Relaxed structures from a DFT study of the reaction O-Zr(C5H5)(NMe2)2* + H2O → O-Zr(C5H5)(NMe2)(OH)* + HNMe2 (co-reactant's ligand exchange; following O-H* + ZrCp(NMe2)3 → O-Zr(C5H5)(NMe2)2* + HNMe2; the grafted Zr is bonded to one O of the surface) on α-cristobalite SiO2(101) with 4.9 single silanols per nm²

They can include metastable forms and reference structures, such as a clean host or a free molecule. Learned potentials proposed many of the starting structures, and made any amorphous part.

A slab (C9H32N2O64Si32Zr), relaxed in r2SCAN+rVV10 with the first 40 atoms held:
140
Lattice="12.8567 0 0 -2.0524 12.6918 0 0 0 25" pbc="T T F"
H 7.08 2.814 6
H 3.353 5.987 6
H -0.375 9.16 6
H 8.755 12.333 6
H 1.73 0.184 6.474
H 10.859 3.357 6.474
H 7.132 6.53 6.474
H 3.405 9.703 6.474
O 5.86 1.102 7.332
O 2.133 4.275 7.332
O 11.262 7.448 7.332
O 7.535 10.621 7.332
Si 6.589 2.542 7.355
Si 2.862 5.715 7.355
Si -0.866 8.888 7.355
Si 8.264 12.061 7.355
Si 2.254 0.295 7.843
O 9.267 0.518 7.774
Si 11.383 3.467 7.843
O 5.539 3.691 7.774
Si 7.656 6.64 7.843
O 1.812 6.864 7.774
Si 3.929 9.813 7.843
O 10.941 10.037 7.774
O 0 2.816 7.898
O 9.129 5.989 7.898
O 5.402 9.162 7.898
O 1.675 12.335 7.898
Si 5.232 0.017 8.345
O 2.383 1.84 8.29
Si 1.505 3.19 8.345
O 11.512 5.013 8.29
Si 10.634 6.363 8.345
O 7.785 8.186 8.29
Si 6.907 9.536 8.345
O 4.058 11.358 8.29
O 7.806 2.577 8.414
O 4.078 5.75 8.414
O 0.351 8.923 8.414
O 9.481 12.096 8.414
Si 10.778 11.238 8.85
Si 9.108 1.721 8.851
O 10.408 2.679 8.863
Si 5.376 4.891 8.86
O 6.68 5.846 8.864
Si 1.649 8.064 8.853
O 2.954 9.018 8.865
O -0.774 12.19 8.865
O 5.22 0.624 9.847
O 1.532 3.871 9.798
O 10.664 7.005 9.823
O 6.952 10.167 9.825
O 1.443 7.487 10.348
O 10.551 10.669 10.343
O 8.941 1.155 10.355
O 5.187 4.336 10.37
O 0.137 2.148 11.183
Si 0.874 3.592 11.234
O 9.18 5.355 11.226
O 5.47 8.511 11.229
Si 4.6 0.4 11.326
Si 9.986 6.76 11.26
Si 6.268 9.924 11.257
O 1.751 11.684 11.35
O -0.189 4.76 11.581
O 8.981 7.976 11.597
O 5.261 11.146 11.563
O 3.604 1.618 11.693
Si 9.424 1.381 11.885
Si 5.65 4.535 11.913
Si 1.912 7.682 11.886
Si 11.059 10.863 11.867
O 10.905 0.796 12.142
O 3.392 7.078 12.111
O -0.342 10.207 12.057
O 7.128 3.935 12.156
Si 12.463 1.143 12.346
O 9.516 2.948 12.263
O 2.044 3.651 12.337
O 5.771 6.105 12.297
O 2.025 9.234 12.3
O -1.657 12.427 12.256
O 5.799 0.412 12.417
Si 8.674 4.32 12.373
O 11.139 6.755 12.396
Si 4.928 7.479 12.361
O 7.413 9.932 12.4
Si 1.183 10.613 12.435
Si -0.4 5.878 12.735
Si 5.083 12.252 12.737
O 8.382 0.585 12.828
Si 3.323 2.768 12.806
O 0.874 6.868 12.829
Si 8.747 9.088 12.751
O 10.003 10.105 12.84
O 4.615 3.753 12.879
O -0.128 1.874 13.783
O 8.912 5.019 13.831
O 5.099 8.205 13.82
O 1.328 11.2 13.913
H 0.811 1.956 14.036
O -0.738 5.14 14.15
H 4.84 10.526 14.11
O 2.826 2.166 14.211
H -0.422 4.233 14.249
H 9.822 4.979 14.157
H 5.995 8.201 14.184
O 8.438 8.351 14.172
O 4.946 11.484 14.164
H 8.723 7.434 14.257
H 3.271 1.528 14.877
H 10.777 11.641 14.93
H -0.667 12.69 14.952
H 3.107 8.881 15.287
H 5.741 0.528 15.365
C -1.364 12.136 15.597
H 5.305 2.194 15.768
Zr 1.287 11.387 15.905
C 5.22 1.148 16.097
H 0.145 0.193 16.19
N 3.819 0.748 16.208
C 2.8 9.404 16.182
H 4.362 10.982 16.397
N -0.655 11.182 16.436
H 10.57 9.861 16.537
H 0.932 8.345 16.767
C 3.47 10.504 16.773
H 3.161 2.606 16.978
C 1.658 9.12 16.966
H 5.748 1.059 17.057
C 3.141 1.537 17.231
C -1.571 10.368 17.198
H 2.097 1.232 17.321
H -1.036 9.608 17.765
C 2.744 10.894 17.923
H 10.703 10.977 17.903
C 1.626 10.042 18.041
H 3.618 1.42 18.214
H 2.993 11.713 18.582
H 0.872 10.098 18.811

A slab (C9H32N2O64Si32Zr), relaxed in r2SCAN+rVV10 with the first 40 atoms held:
140
Lattice="12.8567 0 0 -2.0524 12.6918 0 0 0 25" pbc="T T F"
H 7.08 2.814 6
H 3.353 5.987 6
H -0.375 9.16 6
H 8.755 12.333 6
H 1.73 0.184 6.474
H 10.859 3.357 6.474
H 7.132 6.53 6.474
H 3.405 9.703 6.474
O 5.86 1.102 7.332
O 2.133 4.275 7.332
O 11.262 7.448 7.332
O 7.535 10.621 7.332
Si 6.589 2.542 7.355
Si 2.862 5.715 7.355
Si -0.866 8.888 7.355
Si 8.264 12.061 7.355
Si 2.254 0.295 7.843
O 9.267 0.518 7.774
Si 11.383 3.467 7.843
O 5.539 3.691 7.774
Si 7.656 6.64 7.843
O 1.812 6.864 7.774
Si 3.929 9.813 7.843
O 10.941 10.037 7.774
O 0 2.816 7.898
O 9.129 5.989 7.898
O 5.402 9.162 7.898
O 1.675 12.335 7.898
Si 5.232 0.017 8.345
O 2.383 1.84 8.29
Si 1.505 3.19 8.345
O 11.512 5.013 8.29
Si 10.634 6.363 8.345
O 7.785 8.186 8.29
Si 6.907 9.536 8.345
O 4.058 11.358 8.29
O 7.806 2.577 8.414
O 4.078 5.75 8.414
O 0.351 8.923 8.414
O 9.481 12.096 8.414
Si 10.776 11.238 8.845
Si 9.109 1.721 8.852
O 10.407 2.68 8.863
Si 5.377 4.891 8.858
O 6.68 5.846 8.863
Si 1.65 8.066 8.856
O 2.954 9.019 8.863
O -0.774 12.188 8.866
O 1.521 3.86 9.804
O 10.665 7.007 9.822
O 6.955 10.173 9.821
O 5.221 0.614 9.852
O 10.532 10.65 10.328
O 8.952 1.154 10.357
O 5.188 4.332 10.366
O 1.454 7.516 10.364
O 0.129 2.154 11.227
Si 0.872 3.595 11.249
O 9.193 5.344 11.221
O 5.458 8.519 11.211
Si 6.261 9.928 11.247
Si 4.595 0.405 11.33
Si 9.985 6.757 11.256
O 1.73 11.696 11.366
O -0.182 4.774 11.59
O 8.963 7.961 11.588
O 5.258 11.152 11.553
O 3.614 1.638 11.681
Si 11.041 10.842 11.847
Si 9.428 1.377 11.892
Si 5.656 4.543 11.906
Si 1.913 7.712 11.906
O -0.36 10.183 12.028
O 3.392 7.11 12.142
O 10.905 0.791 12.166
O 7.133 3.942 12.151
O -1.663 12.404 12.231
O 9.516 2.944 12.27
O 2.049 3.663 12.342
O 5.772 6.115 12.277
O 2.013 9.261 12.346
O 5.789 0.402 12.429
Si 12.468 1.122 12.373
Si 8.68 4.318 12.372
O 11.135 6.765 12.395
Si 4.938 7.492 12.358
O 7.4 9.927 12.395
Si 1.145 10.628 12.441
Si -0.401 5.895 12.739
Si 8.729 9.074 12.741
Si 5.08 12.246 12.737
O 8.375 0.585 12.825
Si 3.332 2.782 12.803
O 0.87 6.89 12.838
O 9.989 10.084 12.824
O 4.622 3.768 12.878
O -0.101 1.794 13.83
O 8.914 5.025 13.827
O 5.158 8.218 13.809
O 1.196 11.246 13.919
H 0.837 1.833 14.094
H 4.96 10.506 14.121
O 2.86 2.166 14.208
H 9.822 4.98 14.158
O -0.746 5.17 14.159
H 6.06 8.186 14.158
O 8.409 8.336 14.159
O 4.944 11.47 14.159
H -0.367 4.296 14.307
H 8.71 7.424 14.253
H -1.398 11.359 14.613
H 3.378 1.574 14.866
H 3.315 9.213 15.129
H 5.924 0.475 15.289
H 5.581 2.186 15.598
C -1.766 11.503 15.628
H 10.36 12.321 15.598
H 10.566 10.586 15.93
Zr 1.256 11.563 15.881
C 5.454 1.165 15.987
C 2.879 9.59 16.042
N 4.04 0.846 16.157
H 1.006 8.397 16.197
N -0.664 11.814 16.526
C 1.656 9.158 16.604
H 4.314 11.16 16.686
H 5.997 1.105 16.941
H 3.621 2.776 16.907
C 3.402 10.612 16.864
H 2.375 1.563 17.231
C 3.451 1.724 17.167
C 1.432 9.899 17.791
H 0.22 0.141 17.947
C 2.506 10.802 17.948
C -1.125 11.995 17.884
H 3.894 1.556 18.16
H -1.643 11.101 18.261
H 0.581 9.799 18.446
H -0.293 12.216 18.557
H 2.628 11.517 18.75

A slab (C9H32N2O64Si32Zr), relaxed in r2SCAN+rVV10 with the first 40 atoms held:
140
Lattice="12.8567 0 0 -2.0524 12.6918 0 0 0 25" pbc="T T F"
H 7.08 2.814 6
H 3.353 5.987 6
H -0.375 9.16 6
H 8.755 12.333 6
H 1.73 0.184 6.474
H 10.859 3.357 6.474
H 7.132 6.53 6.474
H 3.405 9.703 6.474
O 5.86 1.102 7.332
O 2.133 4.275 7.332
O 11.262 7.448 7.332
O 7.535 10.621 7.332
Si 6.589 2.542 7.355
Si 2.862 5.715 7.355
Si -0.866 8.888 7.355
Si 8.264 12.061 7.355
Si 2.254 0.295 7.843
O 9.267 0.518 7.774
Si 11.383 3.467 7.843
O 5.539 3.691 7.774
Si 7.656 6.64 7.843
O 1.812 6.864 7.774
Si 3.929 9.813 7.843
O 10.941 10.037 7.774
O 0 2.816 7.898
O 9.129 5.989 7.898
O 5.402 9.162 7.898
O 1.675 12.335 7.898
Si 5.232 0.017 8.345
O 2.383 1.84 8.29
Si 1.505 3.19 8.345
O 11.512 5.013 8.29
Si 10.634 6.363 8.345
O 7.785 8.186 8.29
Si 6.907 9.536 8.345
O 4.058 11.358 8.29
O 7.806 2.577 8.414
O 4.078 5.75 8.414
O 0.351 8.923 8.414
O 9.481 12.096 8.414
Si 9.107 1.721 8.85
O 10.407 2.678 8.862
Si 5.376 4.888 8.854
O 6.678 5.846 8.865
Si 1.651 8.069 8.86
O 2.957 9.018 8.863
Si 10.777 11.239 8.85
O -0.775 12.191 8.865
O 5.279 0.644 9.826
O 1.527 3.841 9.818
O 10.657 7.004 9.825
O 6.912 10.162 9.831
O 8.933 1.151 10.349
O 5.181 4.288 10.345
O 10.544 10.675 10.345
O 1.46 7.544 10.38
O 0.068 2.177 11.23
O 9.147 5.375 11.227
O 1.745 11.679 11.228
Si 4.601 0.392 11.264
Si 0.855 3.593 11.256
Si 9.966 6.772 11.257
O 5.454 8.543 11.301
Si 6.243 9.961 11.283
O 3.572 1.611 11.546
O -0.157 4.805 11.593
O 8.967 7.995 11.587
O 5.255 11.191 11.602
Si 9.392 1.391 11.882
Si 5.633 4.505 11.886
Si 1.902 7.75 11.929
Si 11.048 10.879 11.869
O -0.341 10.249 12.05
O 10.86 0.78 12.159
O 9.518 2.965 12.232
O 7.113 3.922 12.158
O 5.723 6.077 12.225
O 3.367 7.129 12.19
O -1.68 12.444 12.256
O 5.737 0.42 12.412
Si 12.412 1.139 12.373
O 2.019 3.601 12.38
Si 8.658 4.322 12.366
O 11.114 6.763 12.398
Si 4.926 7.469 12.399
O 2.005 9.3 12.373
O 7.42 9.977 12.396
Si 1.177 10.695 12.394
Si 3.325 2.701 12.714
Si -0.408 5.917 12.744
Si 8.737 9.111 12.737
O 8.328 0.646 12.83
O 4.593 3.703 12.841
O 10.01 10.103 12.843
Si 5.038 12.286 12.787
O 0.841 6.938 12.851
O -0.191 1.83 13.832
O 8.893 5.006 13.832
O 1.296 11.503 13.787
O 5.173 8.055 13.897
H 3.13 0.944 14.068
H 0.73 1.811 14.133
O 2.959 1.901 14.09
H 6.095 8.253 14.116
H 9.806 4.979 14.151
O -0.743 5.172 14.157
O 8.393 8.379 14.156
O 4.882 11.569 14.203
H -0.415 4.271 14.263
H 8.712 7.477 14.279
H 1.789 11.135 14.614
H 5.028 0.48 15.117
H 3.003 8.776 15.057
H 1.252 8.936 15.226
H 5.933 1.97 15.351
C 2.213 9.13 15.724
H 7.207 9.966 15.829
C 5.395 1.176 15.886
N 2.376 10.554 16.011
Zr 4.369 11.308 16.112
H 5.176 8.281 16.323
H 4.507 1.615 16.357
H 0.338 10.869 16.485
H 2.235 8.524 16.64
C 6.484 10.061 16.626
N 6.24 0.489 16.852
C 5.419 9.166 16.892
C 1.335 11.013 16.924
H 1.458 12.075 17.143
H 7.3 2.223 17.392
C 6.423 11.103 17.581
H 7.089 11.951 17.634
C 6.747 1.394 17.853
H 1.358 10.464 17.876
C 4.707 9.651 18.015
H 5.929 1.836 18.439
C 5.325 10.846 18.438
H 7.417 0.879 18.538
H 3.833 9.195 18.456
H 5.001 11.463 19.262

A slab (C9H32N2O64Si32Zr), relaxed in r2SCAN+rVV10 with the first 40 atoms held:
140
Lattice="12.8567 0 0 -2.0524 12.6918 0 0 0 25" pbc="T T F"
H 7.08 2.814 6
H 3.353 5.987 6
H -0.375 9.16 6
H 8.755 12.333 6
H 1.73 0.184 6.474
H 10.859 3.357 6.474
H 7.132 6.53 6.474
H 3.405 9.703 6.474
O 5.86 1.102 7.332
O 2.133 4.275 7.332
O 11.262 7.448 7.332
O 7.535 10.621 7.332
Si 6.589 2.542 7.355
Si 2.862 5.715 7.355
Si -0.866 8.888 7.355
Si 8.264 12.061 7.355
Si 2.254 0.294 7.843
O 9.266 0.518 7.774
Si 11.383 3.467 7.843
O 5.539 3.691 7.774
Si 7.656 6.64 7.843
O 1.812 6.864 7.774
Si 3.929 9.813 7.843
O 10.942 10.037 7.774
O 0 2.816 7.898
O 9.129 5.989 7.898
O 5.402 9.162 7.898
O 1.675 12.335 7.898
Si 5.232 0.017 8.345
O 2.383 1.84 8.29
Si 1.505 3.19 8.345
O 11.512 5.013 8.29
Si 10.634 6.363 8.345
O 7.785 8.186 8.29
Si 6.907 9.536 8.345
O 4.058 11.358 8.29
O 7.806 2.577 8.414
O 4.078 5.75 8.414
O 0.351 8.923 8.414
O 9.48 12.096 8.414
Si 10.777 11.238 8.849
Si 9.108 1.721 8.851
O 10.408 2.678 8.864
Si 5.376 4.891 8.86
O 6.68 5.846 8.864
Si 1.649 8.064 8.853
O 2.954 9.017 8.865
O -0.774 12.19 8.865
O 5.225 0.625 9.847
O 1.535 3.869 9.8
O 10.664 7.005 9.823
O 6.953 10.167 9.825
O 1.444 7.488 10.35
O 10.544 10.669 10.342
O 8.94 1.154 10.355
O 5.186 4.335 10.37
O 0.142 2.142 11.182
Si 0.88 3.586 11.237
O 9.189 5.349 11.227
O 5.482 8.503 11.228
Si 4.606 0.391 11.325
Si 9.992 6.755 11.261
Si 6.274 9.918 11.258
O 1.76 11.673 11.336
O -0.182 4.754 11.587
O 8.984 7.968 11.603
O 5.264 11.136 11.569
O 3.607 1.604 11.698
Si 9.426 1.376 11.884
Si 5.654 4.529 11.912
Si 1.916 7.681 11.886
Si 11.062 10.858 11.863
O -0.339 10.2 12.037
O 10.908 0.789 12.136
O 7.133 3.93 12.149
O 3.398 7.077 12.107
Si 12.466 1.137 12.343
O 9.52 2.943 12.266
O 2.05 3.639 12.339
O 5.773 6.098 12.302
O 2.027 9.231 12.305
O -1.654 12.422 12.255
O 5.803 0.401 12.419
Si 8.679 4.314 12.372
O 11.148 6.753 12.394
Si 4.935 7.474 12.36
O 7.421 9.929 12.399
Si 1.183 10.611 12.424
Si -0.393 5.875 12.738
Si 5.089 12.244 12.741
O 8.387 0.58 12.827
Si 3.33 2.758 12.808
O 0.882 6.865 12.832
Si 8.753 9.084 12.754
O 10.011 10.098 12.841
O 4.622 3.741 12.877
O -0.13 1.868 13.781
O 8.911 5.015 13.831
O 5.105 8.203 13.818
O 1.312 11.211 13.898
H 0.807 1.952 14.036
H 4.855 10.522 14.117
O 2.835 2.162 14.218
H 9.821 4.975 14.158
O -0.734 5.142 14.155
H 5.999 8.196 14.185
O 8.444 8.354 14.178
O 4.96 11.48 14.17
H -0.42 4.235 14.256
H 8.728 7.436 14.266
H 3.269 1.512 14.872
H 10.749 11.679 14.902
H 1.365 0.023 14.985
H 3.065 8.863 15.215
H 5.727 0.482 15.405
C -1.395 12.137 15.598
H 5.291 2.147 15.815
Zr 1.247 11.355 15.891
C 5.2 1.099 16.135
C 2.751 9.36 16.122
H 0.115 0.171 16.219
N 3.796 0.704 16.228
H 10.518 9.822 16.414
H 4.317 10.924 16.399
N -0.701 11.14 16.397
H 0.875 8.29 16.657
C 3.419 10.44 16.751
C 1.601 9.056 16.886
H 3.139 2.562 16.997
H 5.716 1.003 17.101
C -1.628 10.293 17.107
C 3.109 1.493 17.244
H 2.061 1.196 17.318
H -1.103 9.504 17.643
H 10.639 10.869 17.835
C 2.684 10.796 17.906
C 1.562 9.945 17.989
H 3.569 1.369 18.234
H 2.931 11.593 18.592
H 0.801 9.981 18.752

A slab (C9H34N2O65Si32Zr), relaxed in r2SCAN+rVV10 with the first 40 atoms held:
143
Lattice="12.8567 0 0 -2.0524 12.6918 0 0 0 25" pbc="T T F"
H 7.08 2.814 6
H 3.353 5.987 6
H -0.375 9.16 6
H 8.755 12.333 6
H 1.73 0.184 6.474
H 10.859 3.357 6.474
H 7.132 6.53 6.474
H 3.405 9.703 6.474
O 5.86 1.102 7.332
O 2.133 4.275 7.332
O 11.262 7.448 7.332
O 7.535 10.621 7.332
Si 6.589 2.542 7.355
Si 2.862 5.715 7.355
Si -0.866 8.888 7.355
Si 8.264 12.061 7.355
Si 2.254 0.295 7.843
O 9.267 0.518 7.774
Si 11.383 3.467 7.843
O 5.539 3.691 7.774
Si 7.656 6.64 7.843
O 1.812 6.864 7.774
Si 3.929 9.813 7.843
O 10.941 10.037 7.774
O 0 2.816 7.898
O 9.129 5.989 7.898
O 5.402 9.162 7.898
O 1.675 12.335 7.898
Si 5.232 0.017 8.345
O 2.383 1.84 8.29
Si 1.505 3.19 8.345
O 11.512 5.013 8.29
Si 10.634 6.363 8.345
O 7.785 8.186 8.29
Si 6.907 9.536 8.345
O 4.058 11.358 8.29
O 7.806 2.577 8.414
O 4.078 5.75 8.414
O 0.351 8.923 8.414
O 9.481 12.096 8.414
Si 9.104 1.72 8.844
O 10.409 2.671 8.866
Si 5.381 4.895 8.851
O 6.681 5.851 8.862
Si 1.649 8.064 8.854
O 2.952 9.019 8.864
Si 10.778 11.238 8.852
O -0.774 12.192 8.865
O 1.554 3.815 9.833
O 10.671 7.008 9.822
O 6.944 10.182 9.819
O 5.214 0.613 9.85
O 8.878 1.145 10.334
O 1.453 7.469 10.343
O 10.556 10.679 10.349
O 5.219 4.33 10.355
O 0.136 2.127 11.244
O 9.262 5.307 11.224
O 5.478 8.507 11.208
Si 4.615 0.396 11.336
Si 0.907 3.551 11.283
Si 10.021 6.736 11.266
Si 6.275 9.915 11.255
O 1.783 11.682 11.421
O -0.135 4.739 11.616
O 8.983 7.92 11.619
O 5.258 11.122 11.597
O 3.618 1.617 11.7
Si 9.432 1.333 11.84
Si 5.718 4.551 11.881
Si 1.95 7.664 11.874
Si 11.079 10.83 11.875
O 10.896 0.674 11.972
O -0.312 10.19 12.014
O 7.186 3.924 12.125
O 3.429 7.045 12.078
O 9.568 2.889 12.245
Si 12.419 1.072 12.326
O 5.84 6.119 12.26
Si 4.958 7.468 12.344
O 2.063 9.215 12.273
O -1.655 12.386 12.319
O 5.839 0.451 12.403
O 2.049 3.568 12.428
Si 8.74 4.272 12.364
O 11.187 6.753 12.388
O 7.429 9.917 12.384
Si 1.202 10.578 12.473
Si -0.358 5.876 12.749
Si 8.75 9.058 12.749
Si 5.098 12.26 12.733
O 8.423 0.552 12.83
Si 3.411 2.779 12.811
O 4.662 3.797 12.836
O 0.924 6.853 12.834
O 10.018 10.054 12.823
O -0.288 1.835 13.761
O 8.974 4.95 13.828
O 5.115 8.187 13.804
O 1.312 11.074 13.978
H 9.886 4.929 14.153
O -0.716 5.158 14.17
H 6.008 8.184 14.175
O 8.398 8.355 14.176
H -0.296 8.988 14.209
H 4.744 10.601 14.19
O 4.901 11.554 14.193
O 3.345 2.184 14.319
H -0.329 4.286 14.314
H 8.755 7.475 14.337
H 12.562 1.299 14.561
H 2.65 1.604 14.678
H 4.557 0.991 14.934
H 10.946 8.821 14.902
H 3.561 12.521 15.023
C -0.851 8.971 15.145
O 4.87 0.251 15.488
H -0.523 8.081 15.712
H 3.124 8.798 15.86
N -0.658 10.187 15.905
H -1.803 12.569 15.905
Zr 1.102 11.303 15.984
H 0.472 1.631 16.272
N 2.185 0.426 16.517
C 0.745 0.601 16.56
C 2.792 9.472 16.639
H 4.325 11.09 16.601
H 10.318 10.129 16.865
C 3.426 10.675 17.029
H 2.514 2.447 17.071
C -1.465 10.122 17.107
H 3.887 1.37 17.335
C 2.802 1.431 17.378
H 0.964 8.47 17.417
C 1.655 9.298 17.462
H 0.332 0.466 17.571
H -1.272 9.201 17.683
H -1.273 10.968 17.769
C 2.672 11.253 18.07
C 1.581 10.399 18.345
H 2.485 1.309 18.425
H 2.894 12.185 18.569
H 0.821 10.559 19.096

A slab (C9H34N2O65Si32Zr), relaxed in r2SCAN+rVV10 with the first 40 atoms held:
143
Lattice="12.8567 0 0 -2.0524 12.6918 0 0 0 25" pbc="T T F"
H 7.08 2.814 6
H 3.353 5.987 6
H -0.375 9.16 6
H 8.755 12.333 6
H 1.73 0.184 6.474
H 10.859 3.357 6.474
H 7.132 6.53 6.474
H 3.405 9.703 6.474
O 5.86 1.102 7.332
O 2.133 4.275 7.332
O 11.262 7.448 7.332
O 7.535 10.621 7.332
Si 6.589 2.542 7.355
Si 2.862 5.715 7.355
Si -0.866 8.888 7.355
Si 8.264 12.061 7.355
Si 2.254 0.295 7.843
O 9.267 0.518 7.774
Si 11.383 3.467 7.843
O 5.539 3.691 7.774
Si 7.656 6.64 7.843
O 1.812 6.864 7.774
Si 3.929 9.813 7.843
O 10.941 10.037 7.774
O 0 2.816 7.898
O 9.129 5.989 7.898
O 5.402 9.162 7.898
O 1.675 12.335 7.898
Si 5.232 0.017 8.345
O 2.383 1.84 8.29
Si 1.505 3.19 8.345
O 11.512 5.013 8.29
Si 10.634 6.363 8.345
O 7.785 8.186 8.29
Si 6.907 9.536 8.345
O 4.058 11.358 8.29
O 7.806 2.577 8.414
O 4.078 5.75 8.414
O 0.351 8.923 8.414
O 9.481 12.096 8.414
Si 9.108 1.724 8.841
O 10.409 2.679 8.862
Si 5.376 4.887 8.853
O 6.676 5.848 8.864
Si 1.649 8.063 8.854
O 2.954 9.017 8.866
Si 10.778 11.239 8.853
O -0.772 12.188 8.865
O 1.566 3.883 9.793
O 10.681 7.017 9.816
O 6.913 10.148 9.84
O 5.217 0.615 9.853
O 8.929 1.159 10.338
O 5.194 4.264 10.334
O 1.449 7.482 10.351
O 10.55 10.693 10.358
O 0.214 2.114 11.128
Si 0.923 3.572 11.229
O 9.163 5.392 11.197
Si 4.635 0.387 11.347
Si 10.005 6.772 11.252
Si 6.29 9.962 11.314
O 5.467 8.564 11.367
O 1.837 11.645 11.403
O -0.164 4.717 11.579
O 9.026 8.002 11.599
O 3.597 1.566 11.732
O 5.336 11.213 11.657
Si 9.472 1.425 11.837
Si 5.686 4.479 11.863
Si 1.925 7.646 11.889
Si 11.086 10.87 11.877
O 10.941 0.795 12.037
O -0.311 10.212 12.019
O 7.169 3.885 12.108
O 3.405 7.033 12.103
O 9.611 2.998 12.181
O 5.813 6.063 12.163
Si 12.487 1.146 12.295
O 2.082 3.627 12.343
Si 8.702 4.323 12.329
O 2.029 9.189 12.336
O -1.631 12.43 12.296
O 5.841 0.471 12.425
O 11.162 6.723 12.383
Si 4.948 7.403 12.369
O 7.478 9.964 12.41
Si 1.206 10.581 12.455
Si -0.387 5.834 12.729
O 8.439 0.704 12.832
Si 3.359 2.743 12.826
O 0.891 6.824 12.833
Si 8.791 9.099 12.766
Si 5.147 12.358 12.794
O 4.659 3.722 12.854
O 10.061 10.097 12.869
O -0.182 1.953 13.705
O 8.92 5.001 13.8
O 5.105 7.891 13.923
O 1.285 11.153 13.95
H 0.733 1.984 14.03
H 9.825 4.954 14.138
O -0.729 5.09 14.14
H -0.484 4.157 14.189
H 6.004 8.071 14.227
O 8.464 8.343 14.173
O 5.054 11.659 14.236
O 2.916 2.21 14.273
H 8.764 7.431 14.257
H 4.271 10.309 14.593
H 3.103 1.401 14.846
H 3.73 8.873 14.849
H -0.827 12.453 14.796
H 4.446 12.011 15.025
O 3.584 9.797 15.094
H 5.139 1.509 15.471
H 1.143 8.036 15.608
C 1.366 0.188 15.79
H 0.923 1.19 15.81
H 6.872 1.324 15.775
Zr 1.872 11.151 15.851
H -0.932 9.676 16.037
N 2.783 0.253 16.133
C 5.87 1.089 16.161
N 3.65 12.332 16.292
C 1.074 8.776 16.393
H -1.268 12.281 16.506
C -0.024 9.636 16.623
H 5.637 12.079 16.995
H 5.77 1.605 17.123
H 2.744 2.091 17.186
C 4.607 11.826 17.28
C 2.919 1.021 17.366
H 3.026 8.587 17.443
C 2.062 9.065 17.363
H 4.546 10.74 17.357
C 0.295 10.464 17.722
H 3.912 0.907 17.799
H 2.189 0.7 18.124
H -0.339 11.225 18.148
C 1.588 10.113 18.18
H 4.421 12.258 18.272
H 2.113 10.564 19.009

A slab (C9H34N2O65Si32Zr), relaxed in r2SCAN+rVV10 with the first 40 atoms held:
143
Lattice="12.8567 0 0 -2.0524 12.6918 0 0 0 25" pbc="T T F"
H 7.08 2.814 6
H 3.353 5.987 6
H -0.375 9.16 6
H 8.755 12.333 6
H 1.73 0.184 6.474
H 10.859 3.357 6.474
H 7.132 6.53 6.474
H 3.405 9.703 6.474
O 5.86 1.102 7.332
O 2.133 4.275 7.332
O 11.262 7.448 7.332
O 7.535 10.621 7.332
Si 6.589 2.542 7.355
Si 2.862 5.715 7.355
Si -0.866 8.888 7.355
Si 8.264 12.061 7.355
Si 2.254 0.295 7.843
O 9.267 0.518 7.774
Si 11.383 3.467 7.843
O 5.539 3.691 7.774
Si 7.656 6.64 7.843
O 1.812 6.864 7.774
Si 3.929 9.813 7.843
O 10.941 10.037 7.774
O 0 2.816 7.898
O 9.129 5.989 7.898
O 5.402 9.162 7.898
O 1.675 12.335 7.898
Si 5.232 0.017 8.345
O 2.383 1.84 8.29
Si 1.505 3.19 8.345
O 11.512 5.013 8.29
Si 10.634 6.363 8.345
O 7.785 8.186 8.29
Si 6.907 9.536 8.345
O 4.058 11.358 8.29
O 7.806 2.577 8.414
O 4.078 5.75 8.414
O 0.351 8.923 8.414
O 9.481 12.096 8.414
Si 1.653 8.067 8.845
Si 9.111 1.722 8.853
O 10.404 2.684 8.861
Si 5.374 4.885 8.858
O 6.674 5.849 8.863
O 2.955 9.022 8.865
Si 10.784 11.238 8.857
O -0.775 12.195 8.861
O 5.228 0.669 9.817
O 1.493 3.898 9.779
O 10.638 7.007 9.826
O 6.889 10.179 9.83
O 5.181 4.278 10.342
O 1.477 7.495 10.347
O 8.98 1.146 10.363
O 10.63 10.656 10.361
O 0.036 2.279 11.239
Si 0.818 3.7 11.223
Si 4.501 0.539 11.254
O 9.057 5.457 11.254
Si 9.922 6.826 11.254
O 5.404 8.603 11.32
Si 6.212 10.008 11.278
O 1.668 11.807 11.288
O 3.527 1.784 11.515
O -0.229 4.909 11.502
O 8.954 8.09 11.548
O 5.212 11.237 11.605
Si 9.419 1.446 11.899
Si 5.58 4.508 11.897
Si 1.874 7.747 11.888
Si 11.066 10.948 11.9
O 9.471 3.029 12.197
O 7.065 3.946 12.206
O 5.71 6.106 12.159
O 1.988 9.325 12.248
O -1.706 12.523 12.188
O 10.878 0.899 12.29
O 1.995 3.817 12.301
O 3.346 7.185 12.259
O -0.332 10.366 12.265
O 5.703 0.56 12.357
Si 12.459 1.245 12.422
Si 8.604 4.374 12.379
O 11.052 6.816 12.417
Si 4.922 7.478 12.383
O 7.378 10.042 12.404
Si 1.229 10.77 12.458
Si -0.456 5.961 12.709
Si 8.717 9.184 12.716
Si 4.972 12.415 12.69
O 8.324 0.672 12.825
Si 3.198 2.804 12.778
O 0.79 6.994 12.821
O 9.978 10.184 12.842
O 4.531 3.78 12.872
O 0.009 1.887 13.85
O 8.874 5.024 13.854
O 5.251 8.034 13.899
H 2.625 9.192 13.907
O 1.708 11.333 13.871
H 1.004 1.924 14.014
O 2.718 2.039 14.057
H 9.796 4.984 14.148
O -0.761 5.176 14.103
H 6.195 8.107 14.115
O 8.346 8.419 14.116
H -0.344 4.313 14.229
O 4.658 11.745 14.175
H 8.767 7.566 14.277
H 5.429 11.362 14.604
H 3.87 8.762 14.721
H 5.942 1.484 14.805
O 2.988 9.174 14.813
H 3.63 1.056 14.987
H -0.217 12.077 15.036
H -1.001 10.491 15.127
H 5 2.768 15.563
C 5.364 1.745 15.689
Zr 2.544 11.208 15.739
C -0.489 11.267 15.711
N 4.219 0.824 15.837
H 5.282 9.597 16.295
N 0.671 10.717 16.417
H -1.214 11.662 16.437
H 6.01 1.7 16.566
H 2.981 2.299 16.69
H 5.526 12.256 16.686
C 3.357 1.304 16.939
C 4.63 10.222 16.889
H -0.496 9.065 16.973
H 2.514 0.63 17.072
C 4.768 11.608 17.104
C 0.186 9.797 17.427
C 3.505 9.775 17.628
H 3.143 8.76 17.66
H 3.916 1.356 17.873
H 0.991 9.242 17.898
C 3.733 12.018 17.967
H -0.383 10.32 18.21
H 5.632 0.327 18.332
C 2.961 10.889 18.3
H 2.095 10.891 18.941
